Relaxed structures: amorphous Si67Ti20Li13 oxide

A learned potential made each cell by melting and quenching, and DFT then relaxed it at 0 K.

A cell of the glass, with its volume free (Li4O64Si24Ti7), relaxed in r2SCAN+rVV10:
99
Lattice="11.4284 0 0 0 11.4284 0 0 0 11.4284" pbc="T T T"
O 5.984 3 0.298
Si 11.396 0.582 0.413
O 8.672 3.492 0.576
Si 4.641 8.58 0.576
O 10.838 2.074 0.721
O 3.027 2.827 0.687
O 5.995 7.701 0.755
O 9.091 8.988 0.813
Si 2.925 6.405 1.136
O 4.842 10.065 1.139
Si 7.173 3.535 1.251
Si 10.075 3.318 1.368
O 11.145 4.556 1.373
O 3.499 7.85 1.494
O 3.852 5.166 1.608
O 6.971 5.049 1.726
O 1.481 6.279 1.833
O 0.083 11.282 1.868
Si 3.366 3.668 2.016
Ti 6.611 6.755 2.192
Si 8.446 9.213 2.287
O 7.199 10.245 2.277
O 7.063 2.529 2.526
Si 0.82 4.977 2.512
Si 5.606 10.446 2.533
O 5.276 0.571 2.737
O 1.915 3.798 2.737
O 8.004 7.761 2.844
O 9.703 3.242 2.931
O 4.452 3.015 2.971
Si 5.692 2.024 3.24
O 9.59 9.904 3.186
Si 10.766 10.998 3.267
O 5.387 6.843 3.446
O 5.11 9.561 3.787
O 10.123 0.909 3.918
O 0.382 5.332 4.014
Si 9.856 2.435 4.301
O 0.39 10.389 4.332
O 5.984 2.039 4.81
Ti 5.143 8.031 4.852
O 11.083 3.061 5.152
O 8.579 2.746 5.259
Si 0.227 4.561 5.436
O 10.829 8.183 5.483
Si 11.344 9.719 5.73
O 7.751 0.395 5.795
Si 7.244 1.935 5.783
O 3.917 7.032 5.769
O 6.631 7.353 5.766
O 10.464 5.488 6.087
O 10.136 10.617 6.357
O 3.829 0.039 6.451
O 1.414 4.34 6.499
Si 10.431 7.041 6.579
O 4.938 9.058 6.678
O 1.227 9.783 6.681
O 7.819 9.458 6.823
Si 8.594 10.854 6.779
Li 9.336 3.888 6.969
Li 2.268 7.734 6.952
Si 7.504 7.9 7.049
O 6.806 2.619 7.154
O 5.597 5.088 7.234
O 8.959 7.217 7.169
Ti 5.013 6.789 7.333
Ti 2.265 11.214 7.348
Si 4.642 10.412 7.462
O 0.167 7.255 7.694
O 1.524 1.361 7.839
Ti 1.017 3.167 7.966
Si 6.68 4.069 7.959
O 8.513 0.137 8.236
O 10.783 3.377 8.175
O 8.141 4.623 8.172
O 6.497 7.503 8.249
O 5.898 11.041 8.245
O 3.474 6.993 8.431
O 3.327 10.298 8.499
Si 7.181 11.359 9.175
O 5.864 3.654 9.296
Li 9.691 4.809 9.254
Si 11.419 7.428 9.34
O 10.273 8.566 9.595
O 1.783 3.445 9.676
O 1.445 8.106 9.729
O 11.102 6 9.944
Si 2.947 7.514 9.864
O 6.885 1.265 10.02
O 4.268 1.689 10.041
O 7.62 10.135 10.141
Si 5.73 2.379 10.248
O 4.045 8.526 10.501
Ti 2.571 2.063 10.584
Li 1.045 5.007 10.636
Ti 9.33 9.713 10.637
O 2.755 6.256 10.936
O 10.333 11.193 10.935
O 1.387 0.738 11.077

A cell of the glass, with its volume free (Li6O65Si24Ti7), relaxed in r2SCAN+rVV10:
102
Lattice="11.2339 0 0 0 11.2339 0 0 0 11.2339" pbc="T T T"
O 9.292 5.406 0.031
Si 3.296 3.026 0.41
O 1.816 2.325 0.627
Si 10.029 4.029 0.566
Li 7.521 2.615 0.724
O 2.136 9.764 0.943
O 4.731 10.74 0.957
O 5.873 7.909 1.147
Si 9.89 9.158 1.051
O 4.466 2.261 1.221
Si 1.429 8.353 1.244
O 2.838 4.342 1.362
O 0.168 4.439 1.385
O 7.075 5.474 1.396
O 8.548 8.34 1.407
O 9.126 3.155 1.537
O 9.737 10.717 1.519
Si 1.419 3.508 1.718
Li 4.387 6.904 1.92
O 11.183 8.565 1.864
Si 7.089 8.428 2.098
O 2.31 7.444 2.29
O 6.739 9.958 2.531
Si 5.268 10.622 2.463
O 6.411 3.203 2.623
Si 5.033 2.328 2.721
Si 6.61 4.813 2.753
Si 9.715 0.011 3.068
O 5.368 0.837 3.171
O 1.426 2.834 3.188
O 5.151 5.496 3.156
O 4.19 9.747 3.308
O 10.999 0.935 3.421
Li 9.481 3.295 3.439
O 7.096 7.605 3.476
O 8.399 0.8 3.621
O 3.989 3.095 3.695
O 2.225 0.24 3.909
Si 1.909 7.342 3.888
Si 1.152 1.473 4.04
O 7.537 5.106 4.048
O 0.39 6.947 4.135
O 9.586 9.978 4.092
Ti 3.986 4.773 4.361
Si 3.058 10.162 4.397
O 10.437 4.473 4.516
O 2.813 6.158 4.517
Si 7.676 6.638 4.619
O 2.175 8.797 4.558
Si 10.591 5.952 4.939
O 9.243 6.908 4.88
Ti 8.196 10.892 5.146
Li 10.238 8.869 5.448
O 1.131 1.952 5.592
O 6.409 10.775 5.569
O 4.92 1.666 5.804
O 3.788 10.482 5.801
O 4.573 4.34 6.006
O 6.838 6.934 5.97
Si 5.083 0.107 6.274
O 9.085 0.794 6.26
O 8.461 9.296 6.308
O 11.077 6.274 6.519
O 0.339 9.371 6.719
Si 4.553 2.91 6.774
Li 1.084 7.737 6.99
Si 1.588 1.881 7.148
Ti 7.59 8.07 7.219
O 3.061 2.552 7.378
O 1.724 0.328 7.565
O 5.15 0.086 7.911
Si 9.273 0.777 7.856
Si 0.636 10.394 7.885
Si 10.282 6.263 7.953
O 8.866 7.002 7.964
O 0.56 2.701 8.093
O 5.514 2.85 8.051
O 10.577 0.023 8.38
O 9.207 2.314 8.415
O 10.135 4.746 8.414
O 8.026 0.006 8.512
O 6.431 8.802 8.463
O 0.082 7.163 8.836
Li 7.214 3.044 8.93
Si 10.485 3.246 8.876
O 1.147 9.524 9.211
Ti 6.531 10.691 9.202
Ti 4.58 1.666 9.321
O 3.349 0.423 9.941
Si 0.336 8.313 9.946
O 6.051 1.069 10.108
O 3.816 3.163 10.151
O 4.32 8.777 10.249
O 7.008 6.586 10.279
O 10.591 3.221 10.471
O 7.27 3.873 10.532
Ti 6.08 8.179 10.454
O 10.258 8.931 10.701
O 6.959 9.727 10.711
O 1.289 7.594 11.05
Ti 3.487 10.218 11.004
Si 7.647 5.312 11.08

A cell of the glass, with its volume free (Li4O64Si24Ti7), relaxed in r2SCAN+rVV10:
99
Lattice="11.0262 0 0 0 11.0262 0 0 0 11.0262" pbc="T T T"
O 10.271 6.024 0.057
O 5.383 2.721 0.171
O 8.126 2.795 0.198
O 4.959 9.99 0.349
O 1.634 3.219 0.44
O 1.985 9.731 0.395
Ti 4.783 0.761 0.579
O 7.789 6.019 0.803
Si 1.999 8.199 0.855
Li 9.072 9.355 0.907
O 0.12 0.326 1.032
O 3.456 7.638 1.146
O 4.77 5.248 1.174
Si 4.876 6.923 1.208
Si 9.295 5.793 1.309
Si 8.578 2.934 1.754
O 3.309 1.676 1.932
Si 2.037 2.719 1.903
O 9.451 4.296 1.878
O 1.025 8.089 2.155
O 9.34 1.615 2.254
O 5.302 0.501 2.44
O 9.654 6.958 2.401
Si 10.774 0.935 2.484
O 5.335 7.368 2.717
O 0.841 2.104 2.752
O 7.365 3.02 2.817
O 2.698 3.909 2.775
Li 4.543 4.535 2.941
O 0.764 5.598 2.874
Si 0.12 7.078 3.032
Si 4.29 1.402 3.289
O 3.23 6.172 3.566
Si 2.045 5.082 3.695
O 10.73 10.918 3.714
O 5.058 2.727 3.833
Si 4.246 7.371 3.943
Si 6.547 3.313 4.145
O 6.127 4.891 4.094
O 3.486 8.735 4.324
O 3.373 1.025 4.538
O 0.136 7.465 4.593
O 7.525 6.92 4.765
O 10.202 3.646 4.87
O 8.737 9.297 4.945
O 1.809 4.615 5.184
Si 6.298 6.002 5.266
O 4.954 6.877 5.307
Ti 10.154 10.352 5.406
O 7.147 2.991 5.615
Si 8.034 8.101 5.751
O 2.005 10.357 5.766
Si 2.417 0.919 5.865
O 1.159 1.906 5.922
Si 3.035 9.099 5.87
Ti 0.362 3.715 5.975
O 9.282 0.558 6.385
Ti 0.394 7.407 6.399
O 2.186 7.835 6.487
O 6.747 8.475 6.631
O 10.903 9.178 6.622
O 6.492 5.256 6.686
O 9.126 7.283 6.656
O 4.369 9.525 6.697
O 10.949 5.536 6.872
O 6.703 0.002 7.114
Si 7.191 3.811 7.06
O 3.212 0.983 7.295
Si 5.864 9.637 7.338
Si 8.283 0.127 7.645
O 8.686 4.263 7.572
Ti 9.326 5.979 7.869
O 8.771 9.779 8.235
O 6.465 3.005 8.25
Li 10.615 9.602 8.546
O 10.7 7.121 8.734
O 8.381 1.319 8.783
Ti 2.38 1.041 8.92
O 1.745 2.733 8.872
O 5.738 9.375 8.926
O 8.023 6.626 9.227
O 0.92 11.012 9.409
O 1.042 5.029 9.567
Li 8.777 8.589 9.624
Ti 7.163 2.167 9.787
Si 2.019 3.842 10.004
O 6.19 4.908 10.046
Si 0.375 6.424 10.018
O 3.562 4.331 10.056
O 6.355 0.554 10.347
O 3.452 0.999 10.31
Si 7.004 6.269 10.426
Si 6.263 9.866 10.385
O 1.539 7.293 10.641
O 10.438 9.259 10.627
Si 4.958 4.241 10.87
O 5.785 7.269 10.938
O 7.59 9.24 10.936
Si 0.556 10.335 10.872

A cell of the glass, with its volume free (Li4O62Si23Ti7), relaxed in r2SCAN+rVV10:
96
Lattice="11.0354 0 0 0 11.0354 0 0 0 11.0354" pbc="T T T"
O 5.946 6.505 0.033
O 4.478 4.323 0.102
Si 4.182 0.459 0.152
O 8.589 6.511 0.303
Si 7.219 7.457 0.289
O 5.022 10.11 0.734
O 1.092 3.546 0.785
O 2.623 8.651 1.04
O 4.271 1.706 1.108
Li 9.448 4.51 1.618
Ti 4.749 3.49 1.686
O 7.33 8.071 1.8
O 6.561 3.028 1.936
Ti 4.108 9.105 1.992
O 9.389 10.127 1.965
Ti 1.578 4.273 2.4
O 10.864 5.224 2.622
O 2.302 6.068 2.65
O 3.168 3.453 2.729
O 5.208 5.057 2.66
O 4.839 7.701 2.841
Ti 8.783 8.611 2.756
O 7.669 0.938 2.989
O 9.042 3.147 2.979
Si 7.476 2.555 3.147
Si 8.979 0.057 3.237
O 3.709 10.396 3.227
O 10.077 7.551 3.355
O 0.769 3.037 3.61
Si 5.126 6.289 3.624
O 10.189 0.964 3.777
Si 10.298 2.588 3.945
Si 10.652 6.137 3.926
Si 2.409 6.797 4.09
Li 3.088 2.193 4.244
O 8.514 9.815 4.197
O 2.492 8.428 4.316
O 6.528 6.385 4.474
O 6.967 2.898 4.631
Si 3.054 9.935 4.635
O 3.833 6.177 4.718
O 0.997 6.366 4.809
O 9.576 5.464 4.922
O 1.965 0.028 5.108
O 4.434 2.656 5.426
O 9.928 2.969 5.468
O 6.148 8.64 5.63
O 10.751 10.05 5.609
Si 6.991 7.263 5.746
O 8.536 7.733 5.8
Si 5.934 2.863 5.919
Li 4.107 4.538 5.904
O 4.069 10.057 5.88
Si 9.617 4.404 6.156
Ti 9.195 9.417 6.195
Si 0.906 10.888 6.326
O 5.853 4.327 6.672
Si 5.051 9.105 6.707
O 8.259 10.834 6.733
O 8.23 4.346 6.926
O 0.493 1.27 7.015
O 6.613 1.821 7.005
O 10.818 4.848 7.159
O 6.712 6.622 7.203
O 4.234 7.822 7.223
O 1.315 9.922 7.587
Si 7.837 1.049 7.695
Si 6.992 5.066 7.753
O 1.946 7.061 7.945
O 9.924 8.834 7.917
O 9.148 1.98 7.979
O 5.791 9.741 7.981
Si 10.629 1.466 8.383
Ti 0.652 5.895 8.354
Si 3.405 7.439 8.539
Li 8.185 7.743 8.466
Si 0.107 9.628 8.684
O 8.227 5.801 8.873
O 10.507 0.023 9.093
O 6.134 4.634 9.108
O 7.529 0.37 9.151
O 4.034 6.174 9.292
O 0.26 2.429 9.475
O 1.367 4.738 9.507
O 10.527 6.67 9.499
O 3.37 8.707 9.553
Ti 6.245 10.273 9.628
O 4.996 0.56 9.798
O 0.829 9.074 10.036
Si 5.167 5.39 10.15
Si 9.284 5.787 10.053
O 7.214 8.636 10.2
Si 0.434 3.738 10.379
O 9.946 4.394 10.638
Si 2.319 9.351 10.628
O 2.669 10.931 10.852

A cell of the glass, with its volume free (Li4O62Si23Ti7), relaxed in r2SCAN+rVV10:
96
Lattice="10.8632 0 0 0 10.8632 0 0 0 10.8632" pbc="T T T"
O 7.081 7.064 0.139
O 3.935 6.275 0.158
O 8.426 0.746 0.318
O 0.651 4.871 0.372
O 3.937 0.84 0.489
O 1.681 7.643 0.648
Si 3.304 7.772 0.6
Ti 0.288 3.23 0.986
O 1.818 2.334 1.07
O 4.106 3.557 1.092
Si 3.395 2.088 1.359
Si 4.119 5.165 1.409
Si 8.865 0.444 1.848
Ti 6.947 6.744 1.921
O 5.582 5.552 2.039
O 3.957 8.105 2.028
O 10.065 1.612 2.212
O 2.853 5.519 2.352
O 9.404 9.925 2.376
O 8.563 6.073 2.526
O 6.438 8.328 2.633
O 7.561 0.954 2.714
O 10.323 3.971 2.738
Li 10.774 8.696 2.722
O 3.484 1.586 2.896
O 0.308 6.375 2.892
Si 4.92 8.564 3.241
Si 9.859 5.502 3.284
Si 1.866 6.179 3.461
Si 10.152 2.529 3.559
O 4.464 10.08 3.611
O 2.287 7.617 3.994
Si 3.532 0.46 4.062
Si 7.469 1.619 4.172
O 6.187 2.574 4.281
O 0.597 2.2 4.402
O 8.799 2.526 4.376
Li 9.253 9.86 4.383
O 4.995 7.617 4.546
O 2.007 10.859 4.541
O 1.831 5.028 4.601
O 10.815 8.886 4.595
O 9.625 5.233 4.831
O 4.117 3.868 5.221
O 7.53 0.433 5.266
O 4.18 1.239 5.316
Si 0.92 0.94 5.41
Si 5.06 2.601 5.438
Ti 1.431 8.562 5.443
Si 2.91 4.803 5.787
O 10.349 0.331 5.866
O 7.715 6.529 5.995
Si 4.311 7.57 6.028
Si 8.753 5.3 6.21
O 3.346 8.816 6.208
O 3.595 6.154 6.264
O 0.933 7.053 6.337
O 7.445 9.002 6.295
O 7.903 3.989 6.482
O 1.759 1.522 6.642
Si 7.17 10.555 6.669
O 5.767 2.47 6.906
O 2.171 4.106 7.024
Si 7.093 7.595 7.014
O 1.164 9.727 7.079
O 5.664 10.853 7.114
O 5.49 7.521 7.16
O 9.792 5.69 7.398
Ti 10.372 10.153 7.537
Si 10.815 6.941 7.594
Si 2.212 2.648 7.709
Li 2.982 9.906 7.651
O 9.968 8.327 7.828
O 8.214 10.827 7.88
Si 5.048 1.264 8.066
Ti 7.382 3.152 8.079
O 3.717 2.313 8.165
O 9.149 2.549 8.338
O 7.553 7.268 8.548
O 1.056 2.699 8.834
O 4.081 0.072 8.87
O 0.907 6.609 8.892
O 10.639 0.421 8.952
O 6.349 1.562 9.079
Si 10.451 2.034 9.097
O 6.904 4.408 9.081
Li 6.082 6.019 9.471
Ti 7.52 0.038 9.811
Si 8.22 7.703 9.977
O 8.356 9.28 10.036
Si 4.41 10.484 10.379
O 9.602 7.021 10.493
O 3.648 9.041 10.518
O 10.162 2.524 10.626
Ti 0.48 6.556 10.606
O 5.991 10.228 10.561

A cell of the glass, with its volume free (Li6O65Si24Ti7), relaxed in r2SCAN+rVV10:
102
Lattice="11.023 0 0 0 11.023 0 0 0 11.023" pbc="T T T"
O 4.386 3.111 0.227
O 6.888 2.88 0.581
Si 2.988 3.851 0.641
O 1.84 2.733 0.786
O 3.058 7.436 0.783
O 4.969 9.226 0.792
O 5.235 0.798 0.876
Si 10.715 5.679 0.895
O 7.719 5.363 0.958
O 10.215 1.227 1.167
Si 5.492 2.36 1.166
O 10.488 4.106 1.231
O 8.958 9.988 1.262
Ti 10.769 10.507 1.331
Ti 0.29 2.546 1.732
O 0.981 6.176 1.763
O 7.409 7.917 1.75
Si 5.092 10.482 1.771
O 9.713 6.662 1.87
O 3.277 4.733 1.952
Si 8.086 6.482 2.047
O 1.293 0.464 2.212
Ti 2.889 6.501 2.305
Si 7.833 9.407 2.272
O 6.497 10.283 2.543
O 5.449 2.691 2.743
O 10.956 9.174 2.761
O 3.841 10.68 2.823
Si 2.517 0.569 3.233
O 4.332 7.096 3.221
O 3.054 2.099 3.421
Ti 0.112 6.927 3.425
O 0.505 2.927 3.519
O 7.879 6.041 3.56
O 1.827 7.143 3.781
O 8.506 9.331 3.764
Si 4.445 2.688 4.022
O 10.547 5.353 4.125
Si 10.076 9.41 4.127
O 2.101 0.045 4.744
Si 10.933 3.867 4.676
Si 4.526 7.511 4.79
O 10.477 10.84 4.784
O 4.573 4.035 4.864
O 6.134 7.79 4.907
O 10.489 8.05 4.921
O 4.86 1.503 5.141
O 9.688 2.992 5.244
Ti 7.465 6.69 5.225
Li 1.982 8.461 5.229
Li 4.142 10.553 5.218
O 3.768 8.785 5.341
Si 0.776 -0.001 5.738
O 7.179 2.583 5.7
O 4.155 6.219 5.74
O 0.963 4.271 5.862
O 6.662 5.308 6.002
Si 8.669 2.352 6.289
Si 5.082 4.924 6.304
Si 5.78 2.106 6.356
O 1.556 7.069 6.399
O 8.33 7.76 6.443
O 0.852 9.631 6.549
O 8.603 0.746 6.73
O 0.717 1.3 6.693
Si 1.046 5.579 6.818
O 5.141 3.386 7.156
Ti 0.116 8.05 7.308
O 6.013 0.857 7.375
Li 3.349 6.85 7.373
O 10.671 6.096 7.467
O 8.93 3.09 7.714
Si 7.486 0.302 7.866
O 2.265 5.225 7.866
O 4.993 5.756 7.893
Si 8.113 8.267 7.954
O 7.392 9.737 8.069
Ti 0.99 1.673 8.483
O 9.633 8.445 8.479
O 2.707 2.646 8.706
O 7.229 7.158 8.75
O 1.114 8.353 8.816
O 0.481 3.626 8.899
O 1.669 0.062 8.996
Li 4.589 2.935 9.027
Si 2.012 4.096 9.005
Li 10.114 5.011 9.002
Si 5.918 6.259 9.111
O 7.812 1.192 9.202
Si 9.019 2.312 9.162
O 10.368 1.444 9.299
Si 1.664 9.631 9.68
O 6.415 4.876 9.845
O 4.996 7.226 10.041
O 3.212 9.248 9.955
O 8.768 3.617 10.123
Li 10.568 7.952 10.082
O 2.603 4.755 10.364
O 10.537 6.136 10.433
Si 7.461 4.208 10.898
Si 4.085 8.254 10.889
O 0.616 9.666 10.953
